Relaxed crystal structures

LiScSe2 (P3m1), relaxed in r2SCAN+rVV10:
{"group": "P3m1", "cell": {"a": 3.886, "c": 6.782}, "sites": [["Li", "1a", 0, 0, 0], ["Sc", "1b", "1/3", "2/3", 0.423], ["Se", "1a", 0, 0, 0.6331], ["Se", "1c", "2/3", "1/3", 0.1838]]}

NaScSe2 (P3m1), relaxed in r2SCAN+rVV10:
{"group": "P3m1", "cell": {"a": 3.944, "c": 7.456}, "sites": [["Na", "1a", 0, 0, 0], ["Sc", "1b", "1/3", "2/3", 0.4394], ["Se", "1a", 0, 0, 0.6286], ["Se", "1c", "2/3", "1/3", 0.2286]]}

KScTe2 (P3m1), relaxed in r2SCAN+rVV10:
{"group": "P3m1", "cell": {"a": 4.294, "c": 8.815}, "sites": [["K", "1a", 0, 0, 0], ["Sc", "1b", "1/3", "2/3", 0.4467], ["Te", "1a", 0, 0, 0.6223], ["Te", "1c", "2/3", "1/3", 0.2576]]}

LiScSe2 (Pmmn), relaxed in r2SCAN:
{"group": "Pmmn", "origin": 2, "cell": {"a": 3.854, "b": 5.426, "c": 7.954}, "sites": [["Li", "2a", 0.25, 0.25, 0.1055], ["Sc", "2a", 0.25, 0.25, 0.6387], ["Se", "2b", 0.25, 0.75, 0.135], ["Se", "2b", 0.25, 0.75, 0.6098]]}
